Relaxed structures from a DFT study of the fcc Ir(111) / 3.5 N atoms per nm² / fcc Ir(111) junction

They can include metastable forms and reference structures, such as a clean host or a free molecule. Learned potentials proposed many of the starting structures, and made any amorphous part.

The stack (90 Ir and 2 N atoms), relaxed in r2SCAN under constraints:
92
Lattice="8.1564 0 0 -4.0782 7.0637 0 0 0 34" pbc="T T F"
Ir 0 1.57 6.5
Ir 2.719 1.57 6.5
Ir 5.438 1.57 6.5
Ir -1.359 3.924 6.5
Ir 1.359 3.924 6.5
Ir 4.078 3.924 6.5
Ir -2.719 6.279 6.5
Ir 0 6.279 6.5
Ir 2.719 6.279 6.5
Ir 1.359 0.785 8.72
Ir 4.078 0.785 8.72
Ir 6.797 0.785 8.72
Ir 0 3.139 8.72
Ir 2.719 3.139 8.72
Ir 5.438 3.139 8.72
Ir -1.359 5.494 8.72
Ir 1.359 5.494 8.72
Ir 4.078 5.494 8.72
Ir 2.722 0.006 10.901
Ir 5.431 0.006 10.902
Ir 1.36 2.351 10.921
Ir 4.077 2.355 10.919
Ir 6.794 2.35 10.922
Ir -0.003 4.697 10.898
Ir 2.719 4.699 10.905
Ir 5.432 4.699 10.906
Ir 4.077 7.062 10.908
Ir -2.696 6.26 13.087
Ir 0 6.266 13.123
Ir 2.695 6.261 13.086
Ir -0.001 1.566 13.16
Ir 2.721 1.574 13.168
Ir 5.434 1.573 13.167
Ir -1.359 3.947 13.153
Ir 1.358 3.945 13.154
Ir 4.077 3.921 13.197
Ir 4.078 6.853 15.261
Ir -1.346 2.537 15.389
Ir 1.345 2.536 15.389
Ir -1.264 6.985 15.374
Ir 1.263 6.985 15.374
Ir 4.077 2.343 15.487
Ir 0 4.738 15.492
Ir 2.734 4.666 15.493
Ir 5.421 4.664 15.494
N 1.33 0.819 16.198
N 6.824 0.819 16.197
Ir 4.077 0.789 17.762
Ir 0 3.169 17.782
Ir 2.724 3.152 17.761
Ir 5.43 3.152 17.762
Ir -1.361 5.508 17.773
Ir 1.359 5.509 17.774
Ir 4.078 5.518 17.755
Ir 1.349 0.803 18.086
Ir 6.804 0.803 18.086
Ir -1.361 3.935 20.034
Ir 1.358 3.935 20.033
Ir 4.076 3.937 20.044
Ir -0.002 6.291 20.02
Ir -0.002 1.619 20.144
Ir 2.75 1.6 20.096
Ir 5.403 1.601 20.097
Ir -2.719 6.249 20.088
Ir 2.715 6.248 20.086
Ir -0.001 0.008 22.303
Ir 2.721 0.006 22.292
Ir 5.433 0.005 22.293
Ir 1.372 2.374 22.31
Ir 4.078 2.377 22.319
Ir 6.785 2.373 22.309
Ir -2.716 4.714 22.299
Ir 0 4.722 22.284
Ir 2.714 4.713 22.299
Ir 1.359 0.797 24.5
Ir 4.078 0.797 24.5
Ir 6.797 0.797 24.5
Ir 0 3.151 24.5
Ir 2.719 3.151 24.5
Ir 5.438 3.151 24.5
Ir -1.359 5.506 24.5
Ir 1.359 5.506 24.5
Ir 4.078 5.506 24.5
Ir 0 1.582 26.72
Ir 2.719 1.582 26.72
Ir 5.438 1.582 26.72
Ir -1.359 3.936 26.72
Ir 1.359 3.936 26.72
Ir 4.078 3.936 26.72
Ir -2.719 6.291 26.72
Ir 0 6.291 26.72
Ir 2.719 6.291 26.72

The stack (90 Ir and 2 N atoms), relaxed in r2SCAN under constraints:
92
Lattice="8.1564 0 0 -4.0782 7.0637 0 0 0 34" pbc="T T F"
Ir 0 1.57 6.5
Ir 2.719 1.57 6.5
Ir 5.438 1.57 6.5
Ir -1.359 3.924 6.5
Ir 1.359 3.924 6.5
Ir 4.078 3.924 6.5
Ir -2.719 6.279 6.5
Ir 0 6.279 6.5
Ir 2.719 6.279 6.5
Ir 1.359 0.785 8.72
Ir 4.078 0.785 8.72
Ir 6.797 0.785 8.72
Ir 0 3.139 8.72
Ir 2.719 3.139 8.72
Ir 5.438 3.139 8.72
Ir -1.359 5.494 8.72
Ir 1.359 5.494 8.72
Ir 4.078 5.494 8.72
Ir 5.449 0.007 10.918
Ir 8.143 0.006 10.918
Ir 6.795 2.34 10.918
Ir 1.358 2.354 10.928
Ir 4.077 2.354 10.93
Ir -2.714 4.712 10.914
Ir -0.007 4.711 10.915
Ir 2.718 4.709 10.93
Ir -1.361 7.057 10.915
Ir 2.716 1.529 13.131
Ir -1.362 3.89 13.117
Ir 1.322 3.942 13.131
Ir 4.11 3.942 13.131
Ir -2.75 6.293 13.117
Ir 0.027 6.294 13.115
Ir 0 1.57 13.173
Ir 5.433 1.569 13.173
Ir 2.716 6.275 13.173
Ir 2.718 3.139 15.155
Ir -1.359 5.494 15.159
Ir 1.355 0.786 15.452
Ir 4.08 0.789 15.454
Ir 6.795 0.783 15.451
Ir -0.001 3.134 15.452
Ir 5.435 3.133 15.453
Ir 1.364 5.493 15.453
Ir 4.072 5.494 15.453
N 2.717 3.138 17.069
N -1.361 5.492 17.074
Ir 2.717 1.395 17.837
Ir -0.009 1.564 17.752
Ir 5.445 1.563 17.753
Ir -1.361 3.742 17.844
Ir 1.208 4.009 17.837
Ir 4.227 4.01 17.836
Ir 2.717 6.288 17.753
Ir -2.877 6.368 17.844
Ir 0.154 6.367 17.843
Ir 1.356 2.352 20.024
Ir 4.078 2.352 20.023
Ir 2.717 4.709 20.023
Ir 5.453 0.008 20.058
Ir 8.136 0.008 20.055
Ir 6.795 2.332 20.055
Ir -2.71 4.713 20.067
Ir -0.012 4.714 20.068
Ir -1.361 7.049 20.068
Ir 1.356 0.783 22.271
Ir 4.079 0.782 22.271
Ir 6.797 0.784 22.3
Ir -0.003 3.136 22.271
Ir 2.718 3.138 22.262
Ir 5.439 3.137 22.272
Ir -1.361 5.492 22.297
Ir 1.359 5.495 22.271
Ir 4.077 5.495 22.272
Ir -0.001 1.569 24.474
Ir 2.718 1.569 24.474
Ir 5.437 1.569 24.474
Ir -1.36 3.923 24.474
Ir 1.359 3.923 24.474
Ir 4.078 3.923 24.474
Ir -2.719 6.278 24.474
Ir -0.001 6.278 24.474
Ir 2.718 6.278 24.474
Ir 1.359 2.354 26.694
Ir 4.078 2.354 26.694
Ir 6.796 2.354 26.694
Ir -0.001 4.708 26.694
Ir 2.718 4.708 26.694
Ir 5.437 4.708 26.694
Ir -1.36 7.063 26.694
Ir 1.359 7.063 26.694
Ir 4.078 7.063 26.694

The stack (90 Ir and 2 N atoms), relaxed in r2SCAN under constraints:
92
Lattice="8.1564 0 0 -4.0782 7.0637 0 0 0 34" pbc="T T F"
Ir 0 1.57 6.5
Ir 2.719 1.57 6.5
Ir 5.438 1.57 6.5
Ir -1.359 3.924 6.5
Ir 1.359 3.924 6.5
Ir 4.078 3.924 6.5
Ir -2.719 6.279 6.5
Ir 0 6.279 6.5
Ir 2.719 6.279 6.5
Ir 1.359 0.785 8.72
Ir 4.078 0.785 8.72
Ir 6.797 0.785 8.72
Ir 0 3.139 8.72
Ir 2.719 3.139 8.72
Ir 5.438 3.139 8.72
Ir -1.359 5.494 8.72
Ir 1.359 5.494 8.72
Ir 4.078 5.494 8.72
Ir 2.72 0.001 10.94
Ir 1.368 2.359 10.926
Ir 4.073 2.354 10.929
Ir 6.79 2.35 10.918
Ir 0.008 4.714 10.926
Ir 2.732 4.717 10.902
Ir 5.434 4.712 10.921
Ir 1.356 7.06 10.928
Ir 4.078 7.059 10.921
Ir -0.008 1.564 13.095
Ir 5.433 1.567 13.125
Ir -1.368 3.92 13.095
Ir 1.386 3.94 13.116
Ir 4.069 3.934 13.146
Ir -2.742 6.265 13.142
Ir 2.723 6.266 13.146
Ir 2.723 1.577 13.163
Ir 0.009 6.279 13.163
Ir 0.115 3.206 15.257
Ir 1.433 0.733 15.365
Ir 6.618 0.687 15.363
Ir 5.263 3.033 15.363
Ir -1.368 5.583 15.365
Ir 4.026 0.754 15.526
Ir 2.711 3.162 15.495
Ir 1.375 5.476 15.495
Ir 4.054 5.48 15.509
N -0.082 1.55 16.232
N -1.417 3.862 16.232
Ir 2.669 1.546 17.817
Ir 5.379 1.536 17.832
Ir 1.302 3.891 17.807
Ir 4.029 3.904 17.804
Ir -0.045 6.248 17.817
Ir 2.676 6.246 17.804
Ir -2.761 6.254 17.811
Ir -0.059 1.543 18.117
Ir -1.412 3.887 18.117
Ir -1.406 7.037 20.04
Ir 1.35 2.347 20.118
Ir 4.031 2.331 20.061
Ir -0.011 4.704 20.118
Ir 2.673 4.682 20.075
Ir 5.358 4.701 20.134
Ir 1.315 7.034 20.061
Ir 4.032 6.999 20.134
Ir 6.718 2.309 20.177
Ir 6.751 0.746 22.342
Ir 1.325 0.761 22.325
Ir 4.033 0.758 22.32
Ir -0.04 3.116 22.337
Ir 2.683 3.115 22.333
Ir 5.381 3.118 22.342
Ir -1.397 5.476 22.325
Ir 1.32 5.475 22.333
Ir 4.025 5.463 22.352
Ir -0.043 1.544 24.532
Ir 2.675 1.544 24.532
Ir 5.394 1.544 24.532
Ir -1.403 3.899 24.532
Ir 1.316 3.899 24.532
Ir 4.035 3.899 24.532
Ir -2.762 6.254 24.532
Ir -0.043 6.254 24.532
Ir 2.675 6.254 24.532
Ir 1.316 2.329 26.752
Ir 4.035 2.329 26.752
Ir 6.754 2.329 26.752
Ir -0.043 4.684 26.752
Ir 2.675 4.684 26.752
Ir 5.394 4.684 26.752
Ir -1.403 7.038 26.752
Ir 1.316 7.038 26.752
Ir 4.035 7.038 26.752

The stack (89 Ir and 2 N atoms), relaxed in r2SCAN under constraints:
91
Lattice="8.1564 0 0 -4.0782 7.0637 0 0 0 34" pbc="T T F"
Ir 0 1.57 6.5
Ir 2.719 1.57 6.5
Ir 5.438 1.57 6.5
Ir -1.359 3.924 6.5
Ir 1.359 3.924 6.5
Ir 4.078 3.924 6.5
Ir -2.719 6.279 6.5
Ir 0 6.279 6.5
Ir 2.719 6.279 6.5
Ir 1.359 0.785 8.72
Ir 4.078 0.785 8.72
Ir 6.797 0.785 8.72
Ir 0 3.139 8.72
Ir 2.719 3.139 8.72
Ir 5.438 3.139 8.72
Ir -1.359 5.494 8.72
Ir 1.359 5.494 8.72
Ir 4.078 5.494 8.72
Ir 2.72 0 10.911
Ir 5.434 0.001 10.915
Ir 1.36 2.355 10.911
Ir 4.078 2.354 10.923
Ir 6.794 2.354 10.914
Ir 0 4.709 10.92
Ir 2.718 4.706 10.915
Ir 5.436 4.707 10.914
Ir -0.001 0 10.95
Ir -0.006 1.567 13.146
Ir 5.437 1.568 13.148
Ir -1.361 3.924 13.146
Ir 1.358 3.919 13.144
Ir 4.077 3.925 13.148
Ir -2.724 6.274 13.146
Ir -0.005 6.281 13.144
Ir 2.718 6.279 13.145
Ir 2.712 1.566 13.152
Ir 1.335 5.48 15.339
Ir 1.345 0.777 15.368
Ir 4.067 0.766 15.37
Ir 6.785 0.783 15.389
Ir 0.009 3.147 15.352
Ir 2.696 3.14 15.37
Ir 5.454 3.149 15.358
Ir -1.348 5.498 15.352
Ir 4.071 5.485 15.389
Ir 5.388 0.022 17.529
Ir 2.713 4.655 17.529
Ir 0.01 0.006 17.6
Ir 2.696 0.03 17.585
Ir -1.323 2.345 17.582
Ir 1.374 2.32 17.585
Ir 4.066 2.348 17.609
Ir -2.71 4.746 17.582
N -0.867 4.209 17.963
N 1.382 5.507 18.763
Ir 0.018 1.571 19.844
Ir -2.709 6.295 19.844
Ir 2.745 1.585 19.857
Ir 5.439 1.6 19.87
Ir 1.382 3.84 19.905
Ir -1.323 3.946 19.87
Ir 4.104 3.91 19.87
Ir -0.062 6.341 19.905
Ir 2.79 6.32 19.909
Ir 1.366 0.789 22.103
Ir 4.088 0.799 22.118
Ir 6.804 0.789 22.105
Ir 0.003 3.144 22.098
Ir 2.735 3.141 22.118
Ir 5.435 3.138 22.122
Ir -1.355 5.495 22.098
Ir 1.363 5.496 22.135
Ir 4.085 5.498 22.105
Ir 0.004 0.003 24.306
Ir 2.723 0.003 24.306
Ir 5.442 0.003 24.306
Ir -1.355 2.357 24.306
Ir 1.364 2.357 24.306
Ir 4.082 2.357 24.306
Ir -2.715 4.712 24.306
Ir 0.004 4.712 24.306
Ir 2.723 4.712 24.306
Ir 0.004 1.572 26.526
Ir 2.723 1.572 26.526
Ir 5.442 1.572 26.526
Ir -1.355 3.927 26.526
Ir 1.364 3.927 26.526
Ir 4.082 3.927 26.526
Ir -2.715 6.282 26.526
Ir 0.004 6.282 26.526
Ir 2.723 6.282 26.526

The stack (88 Ir and 2 N atoms), relaxed in r2SCAN under constraints:
90
Lattice="8.1564 0 0 -4.0782 7.0637 0 0 0 34" pbc="T T F"
Ir 0 1.57 6.5
Ir 2.719 1.57 6.5
Ir 5.438 1.57 6.5
Ir -1.359 3.924 6.5
Ir 1.359 3.924 6.5
Ir 4.078 3.924 6.5
Ir -2.719 6.279 6.5
Ir 0 6.279 6.5
Ir 2.719 6.279 6.5
Ir 1.359 0.785 8.72
Ir 4.078 0.785 8.72
Ir 6.797 0.785 8.72
Ir 0 3.139 8.72
Ir 2.719 3.139 8.72
Ir 5.438 3.139 8.72
Ir -1.359 5.494 8.72
Ir 1.359 5.494 8.72
Ir 4.078 5.494 8.72
Ir 5.442 0.001 10.915
Ir 1.36 2.353 10.937
Ir 4.08 2.355 10.914
Ir 6.789 2.357 10.917
Ir -0.001 4.703 10.916
Ir 2.721 4.707 10.913
Ir 5.435 4.705 10.914
Ir -1.36 7.062 10.908
Ir 4.077 7.062 10.937
Ir -0.005 1.57 13.132
Ir 2.717 1.569 13.139
Ir 1.363 3.93 13.149
Ir 4.081 3.92 13.147
Ir -2.72 6.278 13.138
Ir 0.001 6.277 13.107
Ir 2.713 6.272 13.149
Ir 5.436 1.564 13.153
Ir -1.356 3.925 13.153
Ir 1.335 0.796 15.353
Ir 4.107 0.844 15.352
Ir 6.819 0.785 15.383
Ir 0.012 3.118 15.382
Ir 2.707 3.126 15.389
Ir 5.48 3.115 15.418
Ir -1.398 5.44 15.351
Ir 1.412 5.461 15.378
Ir 4.082 5.508 15.388
N 0.005 6.275 16.48
Ir 0.012 0.022 17.572
Ir 2.713 0.001 17.616
Ir -1.345 2.346 17.594
Ir 1.346 2.33 17.572
Ir 4.117 2.362 17.617
Ir 2.743 4.694 17.572
Ir 5.452 4.67 17.616
N 1.374 5.481 18.712
Ir -0.02 1.58 19.772
Ir 2.757 1.57 19.804
Ir 5.448 1.576 19.807
Ir 1.355 3.848 19.838
Ir -1.36 3.908 19.807
Ir 4.127 3.897 19.832
Ir -2.699 6.245 19.803
Ir -0.03 6.297 19.812
Ir 2.78 6.318 19.838
Ir 1.381 0.772 22.05
Ir 4.099 0.765 22.049
Ir 6.818 0.765 22.044
Ir 0.027 3.131 22.043
Ir 2.745 3.121 22.059
Ir 5.464 3.124 22.069
Ir -1.333 5.483 22.05
Ir 1.381 5.48 22.084
Ir 4.106 5.48 22.059
Ir -1.336 2.34 24.248
Ir 1.383 2.34 24.248
Ir 4.102 2.34 24.248
Ir -2.695 4.695 24.248
Ir 0.024 4.695 24.248
Ir 2.742 4.695 24.248
Ir -4.055 7.049 24.248
Ir -1.336 7.049 24.248
Ir 1.383 7.049 24.248
Ir 0.024 1.555 26.468
Ir 2.742 1.555 26.468
Ir 5.461 1.555 26.468
Ir -1.336 3.91 26.468
Ir 1.383 3.91 26.468
Ir 4.102 3.91 26.468
Ir -2.695 6.264 26.468
Ir 0.024 6.264 26.468
Ir 2.742 6.264 26.468

The stack (87 Ir and 2 N atoms), relaxed in r2SCAN under constraints:
89
Lattice="8.1564 0 0 -4.0782 7.0637 0 0 0 34" pbc="T T F"
Ir 0 1.57 6.5
Ir 2.719 1.57 6.5
Ir 5.438 1.57 6.5
Ir -1.359 3.924 6.5
Ir 1.359 3.924 6.5
Ir 4.078 3.924 6.5
Ir -2.719 6.279 6.5
Ir 0 6.279 6.5
Ir 2.719 6.279 6.5
Ir 1.359 0.785 8.72
Ir 4.078 0.785 8.72
Ir 6.797 0.785 8.72
Ir 0 3.139 8.72
Ir 2.719 3.139 8.72
Ir 5.438 3.139 8.72
Ir -1.359 5.494 8.72
Ir 1.359 5.494 8.72
Ir 4.078 5.494 8.72
Ir 6.795 2.347 10.911
Ir 1.358 2.361 10.922
Ir 4.075 2.362 10.921
Ir 0.002 4.696 10.921
Ir 2.718 4.713 10.91
Ir 5.431 4.696 10.921
Ir -1.36 7.062 10.91
Ir 1.36 7.058 10.914
Ir 4.073 7.058 10.914
Ir 0.035 1.553 13.149
Ir 5.401 1.552 13.149
Ir -2.718 6.265 13.129
Ir -0.005 6.267 13.13
Ir 2.717 6.278 13.121
Ir 2.718 1.574 13.156
Ir -1.361 3.93 13.161
Ir 1.401 3.949 13.173
Ir 4.031 3.95 13.178
Ir 1.371 0.695 15.298
Ir 4.06 0.696 15.296
Ir 6.797 0.74 15.322
Ir 0.005 3.107 15.295
Ir 5.429 3.103 15.295
Ir -1.363 5.493 15.288
Ir 2.72 5.119 15.52
N 1.435 3.949 16.375
N 4.002 3.949 16.379
Ir 1.38 2.286 17.495
Ir 4.052 2.284 17.496
Ir 6.795 2.254 17.539
Ir 0.013 4.696 17.522
Ir 5.425 4.695 17.524
Ir -1.361 7.001 17.462
Ir 1.402 6.965 17.477
Ir 4.032 6.968 17.479
Ir -0.003 1.494 19.706
Ir 2.718 1.527 19.706
Ir 5.438 1.494 19.705
Ir -1.359 3.852 19.71
Ir 1.382 3.869 19.74
Ir 4.051 3.868 19.739
Ir -2.747 6.201 19.708
Ir 0.022 6.203 19.706
Ir 2.717 6.166 19.704
Ir 1.362 0.715 21.938
Ir 4.071 0.715 21.937
Ir 6.793 0.712 21.933
Ir -0.003 3.064 21.931
Ir 2.716 3.066 21.946
Ir 5.438 3.064 21.931
Ir -1.361 5.428 21.943
Ir 1.353 5.427 21.945
Ir 4.081 5.427 21.943
Ir 1.355 2.283 24.136
Ir 4.074 2.283 24.136
Ir 6.793 2.283 24.136
Ir -0.004 4.638 24.136
Ir 2.715 4.638 24.136
Ir 5.433 4.638 24.136
Ir -1.364 6.992 24.136
Ir 1.355 6.992 24.136
Ir 4.074 6.992 24.136
Ir -0.004 1.498 26.356
Ir 2.715 1.498 26.356
Ir 5.433 1.498 26.356
Ir -1.364 3.853 26.356
Ir 1.355 3.853 26.356
Ir 4.074 3.853 26.356
Ir -2.723 6.207 26.356
Ir -0.004 6.207 26.356
Ir 2.715 6.207 26.356

One of the parted halves (45 Ir and 1 N atoms), relaxed in r2SCAN with the first 18 atoms held:
46
Lattice="8.1564 0 0 -4.0782 7.0637 0 0 0 34" pbc="T T F"
Ir 0 1.57 6.5
Ir 2.719 1.57 6.5
Ir 5.438 1.57 6.5
Ir -1.359 3.924 6.5
Ir 1.359 3.924 6.5
Ir 4.078 3.924 6.5
Ir -2.719 6.279 6.5
Ir 0 6.279 6.5
Ir 2.719 6.279 6.5
Ir 1.359 0.785 8.72
Ir 4.078 0.785 8.72
Ir 6.797 0.785 8.72
Ir 0 3.139 8.72
Ir 2.719 3.139 8.72
Ir 5.438 3.139 8.72
Ir -1.359 5.494 8.72
Ir 1.359 5.494 8.72
Ir 4.078 5.494 8.72
Ir 1.352 2.356 10.925
Ir 4.084 2.358 10.925
Ir 6.796 2.354 10.932
Ir -0.002 4.708 10.933
Ir 2.717 4.712 10.926
Ir 5.437 4.708 10.932
Ir -1.362 7.056 10.925
Ir 1.361 7.06 10.926
Ir 4.074 7.061 10.927
Ir 2.718 1.569 13.088
Ir -1.362 3.922 13.117
Ir 2.716 6.276 13.134
Ir 0.014 1.564 13.154
Ir 5.42 1.567 13.153
Ir 1.367 3.911 13.152
Ir 4.068 3.909 13.153
Ir -2.716 6.292 13.154
Ir -0.008 6.291 13.152
Ir 6.792 0.781 15.328
Ir -0.047 3.16 15.305
Ir 5.473 3.158 15.305
Ir -1.364 5.441 15.305
Ir 1.354 5.489 15.327
Ir 4.073 5.489 15.328
Ir 1.298 0.748 15.387
Ir 4.128 0.749 15.386
Ir 2.714 3.197 15.386
N 2.712 1.563 16.44

One of the parted halves (45 Ir and 2 N atoms), relaxed in r2SCAN with the first 18 atoms held:
47
Lattice="8.1564 0 0 -4.0782 7.0637 0 0 0 34" pbc="T T F"
Ir 0 1.57 6.5
Ir 2.719 1.57 6.5
Ir 5.438 1.57 6.5
Ir -1.359 3.924 6.5
Ir 1.359 3.924 6.5
Ir 4.078 3.924 6.5
Ir -2.719 6.279 6.5
Ir 0 6.279 6.5
Ir 2.719 6.279 6.5
Ir 1.359 0.785 8.72
Ir 4.078 0.785 8.72
Ir 6.797 0.785 8.72
Ir 0 3.139 8.72
Ir 2.719 3.139 8.72
Ir 5.438 3.139 8.72
Ir -1.359 5.494 8.72
Ir 1.359 5.494 8.72
Ir 4.078 5.494 8.72
Ir 2.714 0.001 10.924
Ir 5.439 0.001 10.925
Ir 1.362 2.356 10.926
Ir 4.076 2.358 10.931
Ir 6.79 2.356 10.924
Ir -0.002 4.705 10.924
Ir 2.721 4.706 10.931
Ir 5.43 4.705 10.933
Ir 4.076 7.058 10.924
Ir -0.003 1.568 13.069
Ir 4.075 3.923 13.107
Ir -0.002 6.278 13.076
Ir 2.707 1.559 13.159
Ir 5.443 1.554 13.16
Ir -1.347 3.924 13.16
Ir 1.344 3.92 13.159
Ir -2.713 6.291 13.16
Ir 2.708 6.292 13.16
Ir 2.759 3.163 15.318
Ir 5.392 3.16 15.317
Ir 4.074 5.444 15.317
Ir 1.375 0.773 15.379
Ir 4.074 0.834 15.392
Ir 6.773 0.771 15.379
Ir -0.003 3.159 15.379
Ir -1.412 5.464 15.39
Ir 1.4 5.466 15.392
N -0.004 1.567 16.483
N -0.008 6.275 16.48

One of the parted halves (45 Ir and 2 N atoms), relaxed in r2SCAN with the first 18 atoms held:
47
Lattice="8.1564 0 0 -4.0782 7.0637 0 0 0 34" pbc="T T F"
Ir 0.019 0.008 24.466
Ir 2.738 0.008 24.466
Ir 5.456 0.008 24.466
Ir -1.341 2.362 24.466
Ir 1.378 2.362 24.466
Ir 4.097 2.362 24.466
Ir -2.7 4.717 24.466
Ir 0.019 4.717 24.466
Ir 2.738 4.717 24.466
Ir 0.019 1.577 26.685
Ir 2.738 1.577 26.685
Ir 5.456 1.577 26.685
Ir -1.341 3.932 26.685
Ir 1.378 3.932 26.685
Ir 4.097 3.932 26.685
Ir -2.7 6.286 26.685
Ir 0.019 6.286 26.685
Ir 2.738 6.286 26.685
N 5.468 1.579 16.702
N 1.392 3.935 16.707
Ir 1.388 2.311 17.794
Ir -1.311 2.375 17.808
Ir 4.088 2.373 17.808
Ir -0.016 4.743 17.795
Ir 2.795 4.745 17.796
Ir 1.387 7.051 17.807
Ir -2.69 4.765 17.87
Ir -4.009 7.049 17.869
Ir -1.375 7.046 17.869
Ir 0.017 1.592 20.027
Ir 2.753 1.587 20.027
Ir -1.326 3.917 20.027
Ir 4.095 3.919 20.026
Ir 0.038 6.289 20.027
Ir 2.729 6.286 20.026
Ir 5.463 1.578 20.118
Ir 1.384 3.932 20.11
Ir -2.692 6.287 20.079
Ir 1.382 0.788 22.255
Ir 4.097 0.79 22.26
Ir 6.825 0.79 22.262
Ir 0.02 3.146 22.261
Ir 2.745 3.146 22.262
Ir 5.461 3.153 22.262
Ir -1.34 5.504 22.255
Ir 1.383 5.505 22.262
Ir 4.107 5.505 22.253

One of the parted halves (45 Ir and 1 N atoms), relaxed in r2SCAN with the first 18 atoms held:
46
Lattice="8.1564 0 0 -4.0782 7.0637 0 0 0 34" pbc="T T F"
Ir 0 1.57 6.5
Ir 2.719 1.57 6.5
Ir 5.438 1.57 6.5
Ir -1.359 3.924 6.5
Ir 1.359 3.924 6.5
Ir 4.078 3.924 6.5
Ir -2.719 6.279 6.5
Ir 0 6.279 6.5
Ir 2.719 6.279 6.5
Ir 1.359 0.785 8.72
Ir 4.078 0.785 8.72
Ir 6.797 0.785 8.72
Ir 0 3.139 8.72
Ir 2.719 3.139 8.72
Ir 5.438 3.139 8.72
Ir -1.359 5.494 8.72
Ir 1.359 5.494 8.72
Ir 4.078 5.494 8.72
Ir 2.718 0.004 10.926
Ir 5.437 0 10.932
Ir 8.155 -0.001 10.933
Ir 6.795 2.347 10.925
Ir 1.362 2.352 10.926
Ir 4.074 2.352 10.927
Ir 0.006 4.713 10.925
Ir 2.718 4.709 10.932
Ir 5.43 4.711 10.925
Ir 2.716 1.568 13.134
Ir -1.359 3.924 13.087
Ir 2.717 6.278 13.117
Ir -0.007 1.583 13.152
Ir 5.441 1.585 13.154
Ir 1.343 3.923 13.152
Ir 4.093 3.92 13.154
Ir -2.711 6.267 13.152
Ir -0.01 6.265 13.152
Ir 6.793 0.734 15.305
Ir 1.354 0.782 15.327
Ir 4.074 0.782 15.328
Ir 2.715 3.137 15.328
Ir 1.396 5.515 15.305
Ir 4.032 5.516 15.305
Ir 0.051 3.106 15.386
Ir 5.377 3.104 15.386
Ir -1.363 5.555 15.386
N -1.365 3.921 16.439

One of the parted halves (45 Ir and 1 N atoms), relaxed in r2SCAN with the first 18 atoms held:
46
Lattice="8.1564 0 0 -4.0782 7.0637 0 0 0 34" pbc="T T F"
Ir 0.019 0.008 24.466
Ir 2.738 0.008 24.466
Ir 5.456 0.008 24.466
Ir -1.341 2.362 24.466
Ir 1.378 2.362 24.466
Ir 4.097 2.362 24.466
Ir -2.7 4.717 24.466
Ir 0.019 4.717 24.466
Ir 2.738 4.717 24.466
Ir 0.019 1.577 26.685
Ir 2.738 1.577 26.685
Ir 5.456 1.577 26.685
Ir -1.341 3.932 26.685
Ir 1.378 3.932 26.685
Ir 4.097 3.932 26.685
Ir -2.7 6.286 26.685
Ir 0.019 6.286 26.685
Ir 2.738 6.286 26.685
N 1.394 3.936 16.745
Ir 1.391 2.302 17.799
Ir -0.022 4.752 17.8
Ir 2.808 4.752 17.799
Ir 0.032 0.01 17.857
Ir 2.752 0.011 17.858
Ir 5.47 0.06 17.88
Ir 4.153 2.341 17.881
Ir 6.789 2.342 17.881
Ir -2.686 4.719 17.857
Ir 0.037 1.592 20.033
Ir 2.737 1.591 20.033
Ir -1.316 3.934 20.033
Ir 4.09 3.937 20.031
Ir 0.033 6.274 20.034
Ir 2.742 6.272 20.031
Ir 5.466 1.579 20.068
Ir 1.386 3.933 20.098
Ir -2.69 6.288 20.051
Ir 1.384 0.789 22.259
Ir 4.103 0.794 22.253
Ir 6.821 0.793 22.254
Ir 0.017 3.144 22.26
Ir 2.749 3.145 22.261
Ir 5.461 3.148 22.254
Ir -1.339 5.505 22.259
Ir 1.385 5.51 22.261
Ir 4.106 5.504 22.259

One of the parted halves (45 Ir and 2 N atoms), relaxed in r2SCAN with the first 18 atoms held:
47
Lattice="8.1564 0 0 -4.0782 7.0637 0 0 0 34" pbc="T T F"
Ir 0 1.57 6.5
Ir 2.719 1.57 6.5
Ir 5.438 1.57 6.5
Ir -1.359 3.924 6.5
Ir 1.359 3.924 6.5
Ir 4.078 3.924 6.5
Ir -2.719 6.279 6.5
Ir 0 6.279 6.5
Ir 2.719 6.279 6.5
Ir 1.359 0.785 8.72
Ir 4.078 0.785 8.72
Ir 6.797 0.785 8.72
Ir 0 3.139 8.72
Ir 2.719 3.139 8.72
Ir 5.438 3.139 8.72
Ir -1.359 5.494 8.72
Ir 1.359 5.494 8.72
Ir 4.078 5.494 8.72
Ir 1.357 2.348 10.924
Ir -1.359 2.355 10.925
Ir 4.073 2.355 10.924
Ir -2.721 4.713 10.931
Ir -0.007 4.71 10.924
Ir 2.721 4.71 10.926
Ir -4.076 7.06 10.931
Ir -1.367 7.06 10.933
Ir 1.357 7.059 10.924
Ir 5.436 1.568 13.077
Ir 1.356 3.922 13.069
Ir -2.722 6.276 13.107
Ir -0.011 1.582 13.16
Ir 2.724 1.58 13.16
Ir -1.354 3.908 13.16
Ir 4.067 3.913 13.159
Ir 0.012 6.278 13.16
Ir 2.703 6.274 13.159
Ir 1.354 0.733 15.317
Ir -1.405 5.513 15.317
Ir 4.118 5.515 15.318
Ir 4.025 0.753 15.39
Ir 6.837 0.755 15.392
Ir -0.025 3.123 15.379
Ir 2.734 3.125 15.379
Ir 5.432 3.187 15.392
Ir 1.356 5.511 15.378
N 5.43 1.563 16.48
N 1.353 3.918 16.484
